Relaxed crystal structures

Sn11ReO24 (Pmmm), relaxed in r2SCAN:
{"group": "Pmmm", "cell": {"a": 6.717, "b": 6.717, "c": 9.604}, "sites": [["Sn", "1a", 0, 0, 0], ["Sn", "1d", 0.5, 0, 0.5], ["Sn", "1f", 0.5, 0.5, 0], ["Sn", "2q", 0, 0, 0.3343], ["Sn", "2r", 0, 0.5, 0.1669], ["Sn", "2s", 0.5, 0, 0.1669], ["Sn", "2t", 0.5, 0.5, 0.3338], ["Re", "1g", 0, 0.5, 0.5], ["O", "2j", 0.1945, 0, 0.5], ["O", "2l", 0.3029, 0.5, 0.5], ["O", "2m", 0, 0.3057, 0], ["O", "2o", 0.5, 0.1939, 0], ["O", "4u", 0, 0.3089, 0.3362], ["O", "4v", 0.5, 0.1941, 0.3335], ["O", "4w", 0.1937, 0, 0.1673], ["O", "4x", 0.3059, 0.5, 0.1668]]}

Sn11ReO24 (Pmmm), relaxed in HSEsol:
{"group": "Pmmm", "cell": {"a": 6.659, "b": 6.659, "c": 9.516}, "sites": [["Sn", "1a", 0, 0, 0], ["Sn", "1d", 0.5, 0, 0.5], ["Sn", "1f", 0.5, 0.5, 0], ["Sn", "2q", 0, 0, 0.3343], ["Sn", "2r", 0, 0.5, 0.167], ["Sn", "2s", 0.5, 0, 0.1668], ["Sn", "2t", 0.5, 0.5, 0.3339], ["Re", "1g", 0, 0.5, 0.5], ["O", "2j", 0.1945, 0, 0.5], ["O", "2l", 0.303, 0.5, 0.5], ["O", "2m", 0, 0.3057, 0], ["O", "2o", 0.5, 0.1939, 0], ["O", "4u", 0, 0.3088, 0.3361], ["O", "4v", 0.5, 0.1941, 0.3335], ["O", "4w", 0.1937, 0, 0.1673], ["O", "4x", 0.306, 0.5, 0.1668]]}

Sn11OsO24 (Pmmm), relaxed in r2SCAN:
{"group": "Pmmm", "cell": {"a": 6.698, "b": 6.7, "c": 9.621}, "sites": [["Sn", "1a", 0, 0, 0], ["Sn", "1d", 0.5, 0, 0.5], ["Sn", "1f", 0.5, 0.5, 0], ["Sn", "2q", 0, 0, 0.333], ["Sn", "2r", 0, 0.5, 0.1672], ["Sn", "2s", 0.5, 0, 0.1668], ["Sn", "2t", 0.5, 0.5, 0.335], ["Os", "1g", 0, 0.5, 0.5], ["O", "2i", 0.3063, 0, 0], ["O", "2k", 0.1944, 0.5, 0], ["O", "2n", 0, 0.2005, 0.5], ["O", "2p", 0.5, 0.305, 0.5], ["O", "4u", 0, 0.1934, 0.1667], ["O", "4v", 0.5, 0.3062, 0.1676], ["O", "4w", 0.3054, 0, 0.3339], ["O", "4x", 0.1898, 0.5, 0.3368]]}

Sn11RuO24 (Pmmm), relaxed in r2SCAN:
{"group": "Pmmm", "cell": {"a": 6.699, "b": 6.702, "c": 9.6}, "sites": [["Sn", "1a", 0, 0, 0], ["Sn", "1d", 0.5, 0, 0.5], ["Sn", "1f", 0.5, 0.5, 0], ["Sn", "2q", 0, 0, 0.3352], ["Sn", "2r", 0, 0.5, 0.1681], ["Sn", "2s", 0.5, 0, 0.1668], ["Sn", "2t", 0.5, 0.5, 0.3334], ["Ru", "1g", 0, 0.5, 0.5], ["O", "2j", 0.1953, 0, 0.5], ["O", "2l", 0.2992, 0.5, 0.5], ["O", "2m", 0, 0.3058, 0], ["O", "2o", 0.5, 0.1938, 0], ["O", "4u", 0, 0.3098, 0.3377], ["O", "4v", 0.5, 0.1947, 0.3338], ["O", "4w", 0.1938, 0, 0.1677], ["O", "4x", 0.3063, 0.5, 0.1669]]}

Sn11RuO24 (Pmmm), relaxed in HSEsol:
{"group": "Pmmm", "cell": {"a": 6.639, "b": 6.642, "c": 9.51}, "sites": [["Sn", "1a", 0, 0, 0], ["Sn", "1d", 0.5, 0, 0.5], ["Sn", "1f", 0.5, 0.5, 0], ["Sn", "2q", 0, 0, 0.3352], ["Sn", "2r", 0, 0.5, 0.1683], ["Sn", "2s", 0.5, 0, 0.1669], ["Sn", "2t", 0.5, 0.5, 0.3336], ["Ru", "1g", 0, 0.5, 0.5], ["O", "2j", 0.1954, 0, 0.5], ["O", "2l", 0.2984, 0.5, 0.5], ["O", "2m", 0, 0.3059, 0], ["O", "2o", 0.5, 0.1938, 0], ["O", "4u", 0, 0.3102, 0.3383], ["O", "4v", 0.5, 0.1947, 0.3338], ["O", "4w", 0.1937, 0, 0.1678], ["O", "4x", 0.3063, 0.5, 0.167]]}

RhSn11O24 (Pmmm), relaxed in r2SCAN:
{"group": "Pmmm", "cell": {"a": 6.694, "b": 6.705, "c": 9.595}, "sites": [["Rh", "1a", 0, 0, 0], ["Sn", "1d", 0.5, 0, 0.5], ["Sn", "1f", 0.5, 0.5, 0], ["Sn", "1g", 0, 0.5, 0.5], ["Sn", "2q", 0, 0, 0.3314], ["Sn", "2r", 0, 0.5, 0.1646], ["Sn", "2s", 0.5, 0, 0.1669], ["Sn", "2t", 0.5, 0.5, 0.3331], ["O", "2i", 0.2988, 0, 0], ["O", "2k", 0.1954, 0.5, 0], ["O", "2n", 0, 0.1941, 0.5], ["O", "2p", 0.5, 0.3063, 0.5], ["O", "4u", 0, 0.1909, 0.1624], ["O", "4v", 0.5, 0.3053, 0.1661], ["O", "4w", 0.3062, 0, 0.3333], ["O", "4x", 0.1937, 0.5, 0.3321]]}

AgSn11O24 (P2/m), relaxed in r2SCAN:
{"group": "P2/m", "cell": {"a": 6.734, "b": 6.742, "c": 9.597, "beta": 90.44}, "sites": [["Ag", "1a", 0, 0, 0], ["Sn", "1e", 0.5, 0.5, 0], ["Sn", "1f", 0, 0.5, 0.5], ["Sn", "1g", 0.5, 0, 0.5], ["Sn", "2m", 0.0022, 0, 0.6667], ["Sn", "2m", 0.4985, 0, 0.165], ["Sn", "2n", 0.0006, 0.5, 0.8324], ["Sn", "2n", 0.4986, 0.5, 0.3331], ["O", "2i", 0, 0.3116, 0], ["O", "2j", 0.5, 0.1944, 0], ["O", "2m", 0.1887, 0, 0.1644], ["O", "2m", 0.1943, 0, 0.4998], ["O", "2m", 0.1978, 0, 0.8296], ["O", "2n", 0.3061, 0.5, 0.1665], ["O", "2n", 0.3064, 0.5, 0.5005], ["O", "2n", 0.3071, 0.5, 0.8318], ["O", "4o", 0.001, 0.3058, 0.334], ["O", "4o", 0.4953, 0.1932, 0.3327]]}

AuSn11O24 (P2/m), relaxed in r2SCAN:
{"group": "P2/m", "cell": {"a": 6.732, "b": 6.716, "c": 9.635, "beta": 90.7}, "sites": [["Au", "1a", 0, 0, 0], ["Sn", "1e", 0.5, 0.5, 0], ["Sn", "1f", 0, 0.5, 0.5], ["Sn", "1g", 0.5, 0, 0.5], ["Sn", "2m", 0.0034, 0, 0.6657], ["Sn", "2m", 0.4963, 0, 0.1658], ["Sn", "2n", 0.001, 0.5, 0.8318], ["Sn", "2n", 0.4976, 0.5, 0.3333], ["O", "2i", 0, 0.3075, 0], ["O", "2j", 0.5, 0.194, 0], ["O", "2m", 0.1862, 0, 0.1649], ["O", "2m", 0.1944, 0, 0.4997], ["O", "2m", 0.2026, 0, 0.8245], ["O", "2n", 0.3052, 0.5, 0.1654], ["O", "2n", 0.3063, 0.5, 0.5009], ["O", "2n", 0.307, 0.5, 0.8318], ["O", "4o", 0.0017, 0.3062, 0.334], ["O", "4o", 0.492, 0.1937, 0.3331]]}

PtSn11O24 (Pmmm), relaxed in r2SCAN:
{"group": "Pmmm", "cell": {"a": 6.701, "b": 6.709, "c": 9.601}, "sites": [["Pt", "1a", 0, 0, 0], ["Sn", "1d", 0.5, 0, 0.5], ["Sn", "1f", 0.5, 0.5, 0], ["Sn", "1g", 0, 0.5, 0.5], ["Sn", "2q", 0, 0, 0.3324], ["Sn", "2r", 0, 0.5, 0.1646], ["Sn", "2s", 0.5, 0, 0.1668], ["Sn", "2t", 0.5, 0.5, 0.333], ["O", "2i", 0.3029, 0, 0], ["O", "2k", 0.1949, 0.5, 0], ["O", "2n", 0, 0.1943, 0.5], ["O", "2p", 0.5, 0.3064, 0.5], ["O", "4u", 0, 0.1906, 0.1635], ["O", "4v", 0.5, 0.3058, 0.1666], ["O", "4w", 0.3061, 0, 0.3336], ["O", "4x", 0.1932, 0.5, 0.3321]]}

HfSn11O24 (Pmmm), relaxed in r2SCAN:
{"group": "Pmmm", "cell": {"a": 6.738, "b": 6.747, "c": 9.61}, "sites": [["Hf", "1a", 0, 0, 0], ["Sn", "1d", 0.5, 0, 0.5], ["Sn", "1f", 0.5, 0.5, 0], ["Sn", "1g", 0, 0.5, 0.5], ["Sn", "2q", 0, 0, 0.3341], ["Sn", "2r", 0, 0.5, 0.1664], ["Sn", "2s", 0.5, 0, 0.1677], ["Sn", "2t", 0.5, 0.5, 0.3335], ["O", "2j", 0.1941, 0, 0.5], ["O", "2l", 0.3057, 0.5, 0.5], ["O", "2m", 0, 0.3069, 0], ["O", "2o", 0.5, 0.1937, 0], ["O", "4u", 0, 0.3059, 0.3331], ["O", "4v", 0.5, 0.1946, 0.3339], ["O", "4w", 0.1952, 0, 0.1681], ["O", "4x", 0.306, 0.5, 0.1666]]}
